Relaxed point defects in SbAsP2Ga4 (Pmn21)

Each is one defect in a periodic cell, named by the atoms that it adds and removes. Nearby atoms may have rearranged, and its site needn't be the most stable one. Unless it was free, the lattice is the bulk crystal's, which may come from another functional.

One interstitial Sb atom (As6Ga24P12Sb7, charge -3), loosely relaxed in r2SCAN+rVV10:
49
Lattice="0 6.899 -6.5726 7.9577 0 -6.5726 -7.9577 -6.899 -6.5726" pbc="T T T"
Ga -0.011 -1.203 -17.043
As 0.017 1.16 -16.35
Ga -2.04 -2.539 -14.102
Ga 5.991 4.511 -14.069
Ga 0.019 -5.668 -14.01
Ga 0.005 1.472 -13.907
Ga 3.938 1.175 -13.803
Ga -3.942 1.005 -13.733
As -3.976 -1.369 -13.177
P -1.938 -4.649 -13.121
P -2.085 2.361 -13.115
P 2.031 2.503 -13.126
Sb 2.124 -0.76 -12.972
Sb -0.691 -0.805 -12.786
Ga 3.944 -1.287 -10.808
Ga 1.875 2.392 -10.76
Ga 6.034 2.359 -10.816
Ga 1.92 -4.557 -10.741
Ga -1.89 -4.54 -10.728
Ga -3.992 -1.443 -10.722
Ga -1.954 2.387 -10.74
Ga 3.973 5.568 -10.674
Ga -0.015 -1.215 -10.286
P -6.025 -2.43 -9.919
P 5.974 4.528 -9.876
P 1.976 4.571 -9.862
Sb -4 -5.77 -9.812
P -2.038 -2.406 -9.785
P 2.045 -2.383 -9.825
Sb -3.982 1.038 -9.841
Sb 3.958 1.144 -9.837
As -0.013 1.213 -9.787
Ga -5.364 -2.875 -7.715
Ga -2.975 -2.696 -7.639
Ga 2.18 -2.287 -7.464
Ga 2.065 4.448 -7.507
Ga 0.02 1.29 -7.324
Ga 4.024 1.15 -7.234
Sb -0.009 -1.213 -6.662
As 4.108 -1.182 -6.555
P 2.032 2.294 -6.607
P -1.98 2.407 -6.591
P -5.981 -4.784 -6.54
Sb 0.051 5.732 -6.526
As -2.75 -0.716 -6.292
Ga 1.872 2.338 -4.262
Ga -0.006 -1.212 -4.054
P -1.976 -2.321 -3.268
As -0.018 1.145 -3.317

One interstitial Sb atom (As6Ga24P12Sb7, charge +2, atomic moments summing to 0.5 μB), loosely relaxed in r2SCAN+rVV10:
49
Lattice="0 6.899 -6.5726 7.9577 0 -6.5726 -7.9577 -6.899 -6.5726" pbc="T T T"
Ga -0.223 -1.23 -17.085
As -0.012 1.228 -16.421
Ga 5.743 4.383 -14.152
Ga -1.977 -2.526 -14.087
Ga -0.021 -5.58 -14.007
Ga -3.87 1.19 -13.859
Ga 0.043 1.293 -13.94
Ga 3.99 1.141 -13.756
As -3.858 -1.232 -13.185
P -1.938 2.344 -13.154
P -1.992 -4.634 -13.133
Sb 0.023 -1.182 -13.149
P 2.014 2.324 -13.146
Sb -5.98 0.072 -11.727
Ga -1.908 -4.498 -10.791
Ga 1.893 2.421 -10.78
Ga 6.039 2.377 -10.811
Ga -1.858 2.47 -10.812
Ga 1.866 -4.215 -10.685
Ga -3.742 -1.353 -10.667
Ga 4.02 -1.248 -10.719
Ga 3.94 5.587 -10.683
Ga 0.047 -1.089 -10.536
Sb -3.98 -5.729 -9.878
P -5.946 -2.259 -9.928
As -0.008 1.248 -9.865
Sb 3.974 1.181 -9.862
P 5.878 4.498 -9.852
P 1.972 4.597 -9.874
P -1.821 -2.364 -9.829
P 2.039 -2.122 -9.79
Sb -3.921 1.242 -9.82
Ga -1.992 -2.399 -7.467
Ga -5.829 -2.313 -7.549
Ga 2.136 4.445 -7.52
Ga 2.09 -2.397 -7.433
Ga 0.039 1.325 -7.426
Ga 3.994 1.12 -7.25
Sb -0.088 5.637 -6.66
P -5.949 -4.544 -6.57
As -3.922 -1.215 -6.598
As 3.999 -1.216 -6.553
Sb 0.036 -1.114 -6.55
P -1.974 2.292 -6.605
P 2.032 2.307 -6.593
Ga 1.906 2.425 -4.241
Ga 0.022 -1.111 -3.938
P -1.968 -2.275 -3.328
As 0.01 1.252 -3.298

One interstitial Sb atom (As6Ga24P12Sb7, charge -2, atomic moments summing to 0.4 μB), loosely relaxed in r2SCAN+rVV10:
49
Lattice="0 6.899 -6.5726 7.9577 0 -6.5726 -7.9577 -6.899 -6.5726" pbc="T T T"
Ga 0.05 -1.181 -17.033
As 0.083 1.248 -16.538
Ga -2.121 -2.696 -14.115
Ga 0.053 1.607 -14.13
Ga 5.872 4.492 -14.021
Ga 0.096 -5.581 -13.95
Ga 3.965 1.185 -13.872
Ga -3.621 0.877 -13.819
P -2.148 -4.849 -13.201
As -4.06 -1.484 -13.225
P 2.023 2.333 -13.156
P -1.957 2.543 -13.151
Sb 0.231 -2.721 -12.857
Sb -1.122 -0.258 -12.897
Ga -1.866 -4.497 -10.871
Ga 1.965 -4.431 -10.929
Ga -3.94 -1.369 -10.792
Ga 1.904 2.404 -10.784
Ga -1.875 2.457 -10.777
Ga 3.998 -1.308 -10.674
Ga 6.071 2.378 -10.749
Ga 3.997 5.527 -10.658
Ga -0.012 -1.103 -10.522
P -5.895 -2.363 -9.915
P -1.981 -2.327 -9.893
P 2.029 -2.308 -9.878
Sb -3.956 1.139 -9.928
P 6.027 4.542 -9.857
P 1.972 4.557 -9.867
Sb -3.863 -5.801 -9.845
Sb 3.974 1.16 -9.834
As 0.013 1.254 -9.803
Ga -5.583 -2.651 -7.623
Ga 2.067 -2.443 -7.516
Ga -2.151 -2.279 -7.54
Ga 1.949 4.327 -7.495
Ga -0.064 1.306 -7.355
Ga 3.828 1.002 -7.212
P -5.612 -4.835 -6.678
Sb -0.028 -1.167 -6.595
As -4.022 -1.133 -6.561
P -2.049 2.319 -6.551
As 3.917 -1.307 -6.539
P 1.911 2.218 -6.539
Sb -0.007 5.728 -6.539
Ga 1.982 2.338 -4.172
Ga 0.001 -1.159 -3.953
P -1.977 -2.287 -3.252
As 0.041 1.195 -3.275

One interstitial Ga atom (As6Ga25P12Sb6, charge +3), relaxed in r2SCAN+rVV10:
49
Lattice="0 6.899 -6.5726 7.9577 0 -6.5726 -7.9577 -6.899 -6.5726" pbc="T T T"
Ga -0.073 -1.133 -17.175
As -0.084 1.187 -16.413
Ga -2.091 -2.5 -14.115
Ga -0.009 -5.562 -13.97
Ga 0.059 1.331 -13.971
Ga 5.939 4.452 -14.05
Ga -3.918 1.141 -13.83
Ga 4.013 1.181 -13.778
As -3.928 -1.211 -13.203
Sb -0.006 -1.181 -13.219
P -2.012 -4.608 -13.144
P -1.961 2.262 -13.14
P 2.029 2.279 -13.112
Ga 2.083 -2.3 -12.034
Ga -1.951 -4.495 -10.79
Ga -3.939 -1.304 -10.781
Ga -1.89 2.395 -10.789
Ga 1.9 2.396 -10.752
Ga 6.09 2.405 -10.788
Ga 3.99 5.588 -10.659
Ga 1.9 -4.637 -10.577
Ga 4.102 -1.262 -10.478
Ga -0.067 -1.129 -10.422
P -5.999 -2.296 -10.167
Sb -4.006 -5.731 -9.858
P -2.003 -2.341 -9.873
As 0.001 1.219 -9.863
P 2 4.574 -9.877
P 5.991 4.571 -9.888
Sb -3.909 1.112 -9.828
Sb 4.003 1.211 -9.84
P 1.966 -2.325 -9.703
Ga -5.796 -2.474 -7.928
Ga -1.999 -2.51 -7.495
Ga 2.121 4.458 -7.51
Ga 0.022 1.295 -7.421
Ga 2.118 -2.408 -7.221
Ga 3.988 1.113 -7.229
P -5.911 -4.539 -6.561
As -3.938 -1.234 -6.627
P -1.958 2.296 -6.571
P 2.011 2.284 -6.629
Sb 0.049 5.757 -6.624
As 4.067 -1.22 -6.543
Sb -0.022 -1.147 -6.545
Ga 1.884 2.348 -4.29
Ga 0.033 -1.135 -3.92
P -1.904 -2.361 -3.277
As 0.013 1.228 -3.269

One interstitial Ga atom (As6Ga25P12Sb6, charge +1), relaxed in r2SCAN+rVV10:
49
Lattice="0 6.899 -6.5726 7.9577 0 -6.5726 -7.9577 -6.899 -6.5726" pbc="T T T"
Ga -0.121 -1.202 -17.068
As 0.013 1.219 -16.423
Ga 5.799 4.417 -14.103
Ga -0.026 -5.6 -13.97
Ga -2.036 -2.468 -14.044
Ga 0.024 1.303 -13.955
Ga 3.969 1.122 -13.768
Ga -3.908 1.165 -13.827
P -2.016 -4.609 -13.124
As -3.932 -1.222 -13.126
Sb 0.008 -1.161 -13.131
P -1.964 2.326 -13.139
P 2.002 2.318 -13.134
Ga -5.943 0.028 -11.731
Ga -1.899 -4.506 -10.764
Ga 1.893 2.414 -10.759
Ga 6.041 2.399 -10.768
Ga -1.876 2.452 -10.783
Ga 1.917 -4.349 -10.701
Ga 3.991 -1.278 -10.698
Ga 3.945 5.578 -10.673
Ga -3.83 -1.338 -10.621
Ga 0.02 -1.107 -10.513
Sb -3.977 -5.74 -9.856
P -5.959 -2.268 -9.878
P -1.881 -2.357 -9.823
P 2.003 -2.208 -9.816
Sb -3.931 1.206 -9.817
As -0.009 1.24 -9.837
Sb 3.974 1.17 -9.842
P 5.913 4.544 -9.83
P 1.967 4.593 -9.848
Ga -5.877 -2.408 -7.505
Ga -2.037 -2.412 -7.455
Ga 2.09 4.459 -7.478
Ga 2.073 -2.407 -7.449
Ga 0.004 1.316 -7.387
Ga 3.971 1.126 -7.225
P -5.948 -4.61 -6.55
As -3.977 -1.238 -6.58
As 3.976 -1.221 -6.551
P -2.016 2.291 -6.568
P 2.003 2.305 -6.555
Sb -0.081 5.673 -6.591
Sb 0.01 -1.136 -6.542
Ga 1.905 2.43 -4.192
Ga 0.008 -1.121 -3.927
P -1.977 -2.288 -3.305
As 0.003 1.243 -3.27

One interstitial Ga atom (As6Ga25P12Sb6, charge +2, atomic moments summing to 0.6 μB), relaxed in r2SCAN+rVV10:
49
Lattice="0 6.899 -6.5726 7.9577 0 -6.5726 -7.9577 -6.899 -6.5726" pbc="T T T"
Ga -0.055 -1.142 -17.173
As -0.058 1.176 -16.401
Ga -2.09 -2.488 -14.118
Ga -0.002 -5.56 -13.989
Ga 0.039 1.344 -13.956
Ga 5.922 4.466 -14.037
Ga -3.931 1.152 -13.837
Ga 4.006 1.174 -13.779
As -3.934 -1.207 -13.211
Sb -0.044 -1.156 -13.212
P -2.002 -4.603 -13.148
P -1.977 2.283 -13.126
P 2.022 2.288 -13.104
Ga 2.054 -2.311 -12.044
Ga -1.921 -4.507 -10.792
Ga -3.924 -1.314 -10.787
Ga -1.885 2.4 -10.768
Ga 6.086 2.394 -10.79
Ga 1.906 2.385 -10.743
Ga 4.004 5.58 -10.662
Ga 1.91 -4.627 -10.597
Ga 4.118 -1.279 -10.508
Ga -0.058 -1.143 -10.436
P -5.98 -2.313 -10.187
Sb -3.983 -5.744 -9.866
P -2.001 -2.355 -9.868
As 0.002 1.208 -9.851
P 2.012 4.57 -9.872
P 6.004 4.56 -9.892
Sb -3.912 1.103 -9.826
Sb 4.012 1.192 -9.833
P 1.997 -2.338 -9.69
Ga -5.842 -2.432 -7.933
Ga -2.022 -2.487 -7.494
Ga 2.108 4.467 -7.501
Ga 0.015 1.293 -7.411
Ga 2.104 -2.4 -7.267
Ga 3.993 1.122 -7.226
P -5.928 -4.549 -6.579
As -3.928 -1.221 -6.593
P -1.97 2.303 -6.571
P 2.01 2.287 -6.631
Sb 0.031 5.768 -6.624
As 4.046 -1.209 -6.536
Sb -0.029 -1.149 -6.534
Ga 1.9 2.335 -4.292
Ga 0.042 -1.145 -3.919
P -1.888 -2.354 -3.252
As 0.018 1.218 -3.283

Sb in place of one Ga atom (As12Ga47P24Sb13, charge +2), relaxed in r2SCAN+rVV10:
96
Lattice="7.9577 6.899 -6.5726 -7.9577 6.899 -6.5726 0 13.798 6.5726" pbc="T T T"
Ga 0.005 12.552 -10.561
P 1.978 11.444 -9.853
P -1.991 11.465 -9.868
As -0.141 14.931 -9.809
Ga -2.066 11.4 -7.506
Ga 2.081 11.39 -7.483
Ga -2.078 18.301 -7.478
Ga 0.026 8.224 -7.417
Ga 2.079 18.321 -7.418
Ga -0.001 22.036 -7.403
Ga -3.897 8.012 -7.265
Ga -0.004 15.128 -7.328
Ga 3.968 8.05 -7.248
Ga -3.98 14.973 -7.241
Ga 3.979 14.959 -7.151
P -5.934 9.205 -6.712
P -1.975 9.234 -6.59
P 2.008 9.227 -6.57
P 5.945 9.234 -6.594
As -3.962 12.604 -6.589
Sb 0.006 12.642 -6.563
As 3.979 12.586 -6.562
P -2.008 16.136 -6.565
P 2.001 16.136 -6.567
Sb -0.014 19.569 -6.562
Sb 0.001 26.433 -6.587
Ga -3.995 5.482 -4.162
Sb -6.046 9.284 -4.187
Ga 1.902 9.311 -4.205
Ga 5.99 9.347 -4.241
Ga -1.841 9.351 -4.241
Ga -3.911 12.513 -4.151
Ga -6.061 16.204 -4.214
Ga -1.903 16.209 -4.196
Ga 1.901 16.206 -4.182
Ga 6.047 16.21 -4.196
Ga -1.904 23.092 -4.209
Ga 1.898 23.074 -4.212
Ga 3.975 5.574 -4.136
Ga 3.964 12.48 -4.11
Ga -3.982 19.36 -4.122
Ga 3.978 19.365 -4.112
Ga -0.005 5.747 -3.973
Ga 0.015 12.652 -3.943
Ga -0.001 19.537 -3.945
P -1.977 4.573 -3.296
P 1.972 4.583 -3.298
Sb 3.97 8.043 -3.282
As 0.002 8.103 -3.283
P -1.964 11.483 -3.281
P 1.978 11.471 -3.279
P 5.966 11.482 -3.277
Sb -3.986 14.961 -3.277
As -0.005 15.01 -3.282
Sb 3.977 14.951 -3.279
P -5.984 18.37 -3.3
P -1.98 18.376 -3.288
P 1.977 18.375 -3.286
P 5.977 18.375 -3.285
Sb -3.989 21.843 -3.3
Sb 3.975 21.838 -3.286
As -0.006 21.899 -3.288
Sb -3.813 7.95 -3.223
P -5.965 11.606 -3.248
Ga -0.056 1.292 -0.865
Ga -2.083 4.502 -0.933
Ga 2.078 4.556 -0.939
Ga -2.064 11.4 -0.908
Ga 2.08 11.399 -0.911
Ga -5.881 18.282 -0.941
Ga -2.054 18.281 -0.923
Ga 2.079 18.29 -0.917
Ga 5.869 18.286 -0.92
Ga 0.007 8.24 -0.835
Ga 0.004 15.128 -0.831
Ga -3.978 14.961 -0.662
Ga 3.977 14.958 -0.663
Sb -0.014 5.761 -0.01
P -1.992 9.233 0.005
P 2.001 9.229 -0.003
As -3.958 12.603 0.011
As 3.979 12.598 0.004
Sb 0.008 12.658 0.004
P -5.956 16.126 -0.005
P -1.999 16.121 -0.003
P 2.001 16.124 0.001
P 5.955 16.123 -0.001
As -3.974 19.468 -0.016
As 3.978 19.493 -0.004
Sb 0.007 19.555 -0.006
Ga -1.916 16.195 2.361
Ga 1.893 16.209 2.364
Ga -0.066 5.784 2.595
Ga -0.006 12.631 2.614
As -0.003 8.121 3.292
As -0.007 15.002 3.27

One As vacancy (As11Ga48P24Sb12, charge +3), relaxed in r2SCAN+rVV10:
95
Lattice="7.9577 6.899 -6.5726 -7.9577 6.899 -6.5726 0 13.798 6.5726" pbc="T T T"
Ga 0.004 12.136 -10.663
P -2.029 11.4 -9.843
P 2.04 11.402 -9.847
Ga -2.11 11.365 -7.477
Ga 2.124 11.368 -7.481
Ga -2.054 18.339 -7.465
Ga 2.075 18.341 -7.467
Ga 0.008 8.224 -7.413
Ga 0.01 22.045 -7.432
Ga -3.941 8.037 -7.282
Ga 3.954 8.041 -7.284
Ga -3.981 14.958 -7.218
Ga 3.997 14.957 -7.221
Ga 0.008 15.124 -6.899
P -5.919 9.256 -6.652
P 5.936 9.257 -6.651
P -1.994 9.207 -6.572
P 2.01 9.212 -6.576
As -3.977 12.601 -6.575
Sb 0.006 12.58 -6.611
As 3.993 12.6 -6.58
P -2.03 16.167 -6.552
P 2.048 16.167 -6.557
Sb 0.009 19.59 -6.563
Sb 0.012 26.463 -6.606
Ga -5.714 9.554 -4.375
Ga 5.726 9.558 -4.375
Ga -3.97 5.541 -4.19
Ga 3.979 5.538 -4.189
Ga -1.91 9.295 -4.208
Ga 1.925 9.289 -4.213
Ga -6.047 16.208 -4.229
Ga -1.906 16.204 -4.155
Ga 1.918 16.205 -4.16
Ga 6.06 16.209 -4.227
Ga -1.899 23.023 -4.236
Ga 1.918 23.023 -4.234
Ga -3.947 12.49 -4.127
Ga 3.959 12.49 -4.131
Ga -3.976 19.35 -4.135
Ga 3.986 19.347 -4.132
Ga 0.006 5.744 -3.989
Ga 0.007 12.619 -3.958
Ga 0.003 19.524 -3.95
P -1.974 4.588 -3.329
P 1.986 4.585 -3.326
Sb -4.026 7.993 -3.263
Sb 4.042 7.99 -3.261
As 0.007 8.098 -3.298
P -6.006 11.534 -3.268
P -1.976 11.459 -3.297
P 1.991 11.454 -3.302
P 6.016 11.539 -3.265
Sb -3.988 14.95 -3.28
Sb 3.999 14.949 -3.279
As 0.007 14.985 -3.294
P -5.973 18.368 -3.304
P -1.977 18.375 -3.288
P 1.985 18.376 -3.289
P 5.988 18.369 -3.302
Sb -3.986 21.825 -3.311
Sb 4.007 21.823 -3.314
As 0.01 21.884 -3.285
Ga -2.069 4.541 -0.976
Ga 2.086 4.542 -0.972
Ga 0.007 8.241 -0.853
Ga -2.061 11.404 -0.924
Ga 2.081 11.403 -0.93
Ga -5.861 18.284 -0.944
Ga -2.059 18.285 -0.923
Ga 2.075 18.288 -0.923
Ga 5.88 18.286 -0.943
Ga 0.009 1.354 -0.838
Ga 0.007 15.126 -0.837
Ga -3.97 14.958 -0.666
Ga 3.982 14.96 -0.663
Sb 0.007 5.767 -0.037
P -1.992 9.235 -0.021
P 2.005 9.234 -0.023
As -3.961 12.597 -0.006
As 3.979 12.597 -0.009
Sb 0.012 12.659 -0.002
P -5.95 16.125 -0.02
P -1.992 16.121 -0.01
P 2.003 16.124 -0.01
P 5.967 16.125 -0.023
As -3.97 19.488 -0.038
As 3.988 19.491 -0.038
Sb 0.005 19.555 -0.017
Ga -1.888 16.205 2.354
Ga 1.908 16.204 2.355
Ga 0.005 5.806 2.56
Ga 0.007 12.635 2.614
As 0.007 8.135 3.268
As 0.008 15.004 3.289

Ga in place of one Sb atom (As12Ga49P24Sb11, charge -2), relaxed in r2SCAN+rVV10:
96
Lattice="7.9577 6.899 -6.5726 -7.9577 6.899 -6.5726 0 13.798 6.5726" pbc="T T T"
Ga -0.003 12.645 -10.53
P -1.984 11.476 -9.861
P 1.979 11.476 -9.862
As 0 15.012 -9.863
Ga -2.096 11.402 -7.483
Ga 2.099 11.405 -7.485
Ga -2.077 18.292 -7.518
Ga 2.08 18.293 -7.517
Ga 0.002 8.228 -7.406
Ga 0 15.133 -7.411
Ga -0.001 22.04 -7.45
Ga -3.994 8.065 -7.234
Ga 3.995 8.063 -7.234
Ga -3.988 14.949 -7.229
Ga 3.988 14.946 -7.225
P -2.001 9.225 -6.58
P 2.005 9.227 -6.579
P -5.943 9.257 -6.583
P 5.944 9.256 -6.582
As -3.999 12.582 -6.583
Sb 0 12.648 -6.581
As 4.004 12.58 -6.58
P -2.002 16.129 -6.579
P 2.001 16.129 -6.58
Sb -0.001 19.563 -6.594
Sb 0 26.469 -6.579
Ga -6.046 9.315 -4.217
Ga -1.89 9.284 -4.202
Ga 1.882 9.284 -4.202
Ga 6.043 9.313 -4.216
Ga -6.071 16.192 -4.222
Ga -1.91 16.196 -4.212
Ga 1.902 16.195 -4.212
Ga 6.068 16.193 -4.223
Ga -1.909 23.103 -4.204
Ga 1.902 23.103 -4.204
Ga -3.959 5.558 -4.121
Ga 3.953 5.559 -4.119
Ga -3.989 12.451 -4.138
Ga 3.982 12.452 -4.136
Ga -3.985 19.372 -4.129
Ga 3.979 19.37 -4.13
Ga -0.004 12.623 -3.961
Ga -0.003 19.537 -3.982
Ga -0.002 5.739 -3.94
P -1.979 4.57 -3.269
P 1.975 4.568 -3.267
Sb -3.981 8.037 -3.283
Sb 3.975 8.038 -3.287
As -0.004 8.101 -3.263
P -5.995 11.484 -3.299
P -1.983 11.464 -3.289
P 1.977 11.464 -3.291
P 5.991 11.484 -3.299
Sb -3.983 14.935 -3.291
Sb 3.978 14.939 -3.294
As -0.004 14.995 -3.291
P -5.983 18.366 -3.294
P -1.98 18.371 -3.297
P 1.975 18.368 -3.297
P 5.979 18.367 -3.294
Sb -3.986 21.844 -3.285
Sb 3.98 21.843 -3.286
As -0.003 21.898 -3.29
Ga -2.077 11.367 -0.915
Ga 2.085 11.368 -0.917
Ga -5.882 18.296 -0.92
Ga -2.068 18.291 -0.922
Ga 2.075 18.291 -0.922
Ga 5.886 18.295 -0.921
Ga 0.001 1.369 -0.813
Ga -1.903 4.593 -0.85
Ga 1.908 4.596 -0.849
Ga 0.001 8.013 -0.764
Ga 0.001 15.114 -0.839
Ga -3.98 14.959 -0.675
Ga 3.98 14.958 -0.677
Ga 0.002 5.742 -0.017
P -1.987 9.21 -0.014
P 1.987 9.212 -0.014
As -3.976 12.596 -0.007
Sb 0.004 12.637 -0.002
As 3.983 12.597 -0.005
P -5.959 16.127 -0.002
P -1.995 16.119 -0.006
P 1.998 16.12 -0.005
P 5.958 16.126 -0.001
As -3.973 19.489 -0.007
Sb 0.004 19.549 0.003
As 3.979 19.488 -0.003
Ga -0.006 5.722 2.379
Ga -1.903 16.223 2.37
Ga 1.897 16.221 2.37
Ga -0.003 12.649 2.617
As -0.002 8.072 3.264
As -0.003 15.011 3.294

Ga in place of one P atom (As12Ga49P23Sb12, charge -2), relaxed in r2SCAN+rVV10:
96
Lattice="7.9577 6.899 -6.5726 -7.9577 6.899 -6.5726 0 13.798 6.5726" pbc="T T T"
Ga -0.009 12.66 -10.535
P -1.984 11.478 -9.862
P 1.977 11.485 -9.863
As -0.01 15.008 -9.808
Ga -2.089 11.394 -7.478
Ga 2.093 11.409 -7.491
Ga -2.051 18.315 -7.499
Ga 2.079 18.328 -7.452
Ga 0.023 8.255 -7.412
Ga -0.01 15.124 -7.385
Ga 0.008 22.053 -7.414
Ga -3.974 8.063 -7.181
Ga 3.967 8.075 -7.239
Ga -3.943 14.978 -7.233
Ga 3.997 14.961 -7.242
Ga -5.949 9.227 -6.562
P -1.954 9.218 -6.584
P 2.007 9.239 -6.571
P 5.916 9.217 -6.582
As -3.977 12.64 -6.583
Sb 0.004 12.647 -6.563
As 4.001 12.6 -6.57
P 2.005 16.135 -6.572
P -1.982 16.164 -6.561
Sb 0.002 19.588 -6.553
Sb -0.017 26.489 -6.584
Ga -1.928 9.291 -4.214
Ga 1.895 9.299 -4.201
Ga 6.063 9.292 -4.213
Ga -6.099 9.351 -4.209
Ga -6.054 16.22 -4.204
Ga -1.902 16.218 -4.198
Ga 1.907 16.207 -4.209
Ga 6.054 16.217 -4.202
Ga -1.928 23.103 -4.213
Ga 1.897 23.117 -4.212
Ga -3.97 5.587 -4.128
Ga 3.977 5.582 -4.142
Ga -4.004 12.473 -4.135
Ga 3.991 12.467 -4.124
Ga -3.984 19.388 -4.133
Ga 3.983 19.386 -4.104
Ga -0.002 5.751 -3.983
Ga -0.009 12.632 -3.952
Ga -0.004 19.553 -3.939
P -1.971 4.574 -3.292
P 1.976 4.615 -3.34
Sb -4.018 8.064 -3.267
As -0.014 8.112 -3.283
Sb 3.978 8.055 -3.281
P -1.997 11.474 -3.297
P 1.981 11.475 -3.295
P 5.998 11.474 -3.296
Sb 3.98 14.946 -3.288
Sb -3.979 14.953 -3.288
As 0.004 15.005 -3.29
P -5.983 18.388 -3.286
P -1.983 18.383 -3.289
P 1.98 18.376 -3.282
P 5.983 18.382 -3.285
Sb -3.966 21.836 -3.256
As -0.006 21.923 -3.291
Sb 3.975 21.866 -3.286
P -5.979 11.497 -3.22
Ga 2.124 4.465 -0.971
Ga -2.041 4.494 -0.908
Ga -2.088 11.41 -0.929
Ga 2.084 11.373 -0.929
Ga -5.877 18.343 -0.9
Ga -2.065 18.261 -0.923
Ga 2.084 18.294 -0.905
Ga 5.91 18.282 -0.913
Ga 0 1.399 -0.844
Ga -0.019 8.226 -0.823
Ga 0.027 15.111 -0.836
Ga 3.974 14.949 -0.667
Ga -3.981 14.978 -0.672
Sb 0.05 5.761 -0.017
P 2.006 9.217 -0.003
P -2.006 9.255 0.006
As -3.969 12.622 0.022
Sb 0.012 12.636 -0.017
As 3.979 12.582 -0.014
P -1.975 16.1 -0.02
P 2.009 16.124 0.014
P 5.947 16.115 -0.009
P -5.954 16.157 -0.01
As -3.925 19.468 -0.008
As 3.998 19.499 -0.019
Sb -0.002 19.564 -0.024
Ga -1.897 16.204 2.344
Ga 1.903 16.201 2.403
Ga 0.024 5.744 2.601
Ga -0.003 12.653 2.596
As 0 8.116 3.281
As -0.029 14.996 3.265

Ga in place of one As atom (As11Ga49P24Sb12, charge -2), relaxed in r2SCAN+rVV10:
96
Lattice="7.9577 6.899 -6.5726 -7.9577 6.899 -6.5726 0 13.798 6.5726" pbc="T T T"
Ga -0.006 12.707 -10.442
P -1.989 11.446 -9.866
P 1.981 11.443 -9.866
Ga -0.007 15.007 -9.866
Ga -2.055 11.415 -7.494
Ga 2.053 11.412 -7.494
Ga -0.002 15.196 -7.501
Ga -2.083 18.279 -7.509
Ga 2.082 18.279 -7.506
Ga -0.004 8.25 -7.412
Ga -0.005 22.025 -7.411
Ga -3.966 14.98 -7.254
Ga 3.958 14.979 -7.252
Ga -3.985 8.078 -7.248
Ga 3.979 8.079 -7.249
P -2.001 9.24 -6.571
P 1.995 9.239 -6.57
P -5.937 9.258 -6.595
P 5.932 9.256 -6.595
As -3.974 12.613 -6.58
As 3.97 12.613 -6.577
Sb 0 12.714 -6.568
Sb -0.002 19.547 -6.574
P -2.007 16.141 -6.532
P 2 16.141 -6.53
Sb -0.001 26.454 -6.527
Ga -6.146 9.282 -4.211
Ga -1.919 9.297 -4.194
Ga 1.903 9.298 -4.194
Ga 6.129 9.28 -4.208
Ga -6.068 16.196 -4.204
Ga -1.917 16.232 -4.189
Ga 1.905 16.231 -4.188
Ga 6.052 16.199 -4.203
Ga -1.93 23.101 -4.205
Ga 1.913 23.098 -4.204
Ga -4.002 5.598 -4.103
Ga 3.988 5.594 -4.103
Ga -3.982 12.488 -4.124
Ga 3.969 12.488 -4.121
Ga -3.991 19.359 -4.122
Ga 3.978 19.358 -4.123
Ga -0.008 5.759 -3.951
Ga -0.008 12.632 -3.967
Ga -0.006 19.555 -3.955
P -1.987 4.592 -3.301
P 1.973 4.591 -3.303
Sb -4.003 8.079 -3.292
As -0.008 8.121 -3.281
Sb 3.986 8.077 -3.293
P -5.951 11.478 -3.303
P -1.985 11.477 -3.28
P 1.972 11.479 -3.281
P 5.943 11.478 -3.305
Sb -3.978 14.964 -3.275
As -0.006 15.015 -3.287
Sb 3.966 14.964 -3.273
P -5.991 18.364 -3.294
P -1.98 18.394 -3.265
P 1.969 18.393 -3.266
P 5.981 18.367 -3.294
Sb -3.99 21.827 -3.293
Sb 3.973 21.825 -3.294
As -0.01 21.915 -3.295
Ga -2.093 4.506 -0.932
Ga 2.087 4.508 -0.934
Ga -2.078 11.398 -0.911
Ga 2.075 11.399 -0.912
Ga -5.908 18.316 -0.919
Ga -2.086 18.31 -0.898
Ga 2.085 18.312 -0.899
Ga 5.905 18.317 -0.919
Ga -0.002 1.343 -0.804
Ga -0.004 8.225 -0.829
Ga -0.004 15.143 -0.842
Ga -3.99 14.964 -0.665
Ga 3.984 14.963 -0.664
Sb -0.004 5.746 0.007
P -2.003 9.227 0.002
P 1.995 9.228 0.001
As -3.983 12.6 0.004
As 3.981 12.598 0.004
Sb -0.002 12.668 0.008
P -5.966 16.138 -0.005
P -2.008 16.132 0.005
P 2 16.133 0.002
P 5.957 16.14 -0.005
As -3.992 19.508 0.006
As 3.991 19.51 0.007
Sb -0.001 19.571 0.009
Ga -1.911 16.211 2.379
Ga 1.894 16.21 2.376
Ga -0.004 5.708 2.635
Ga -0.006 12.652 2.623
As -0.008 8.088 3.281
As -0.007 15.013 3.298
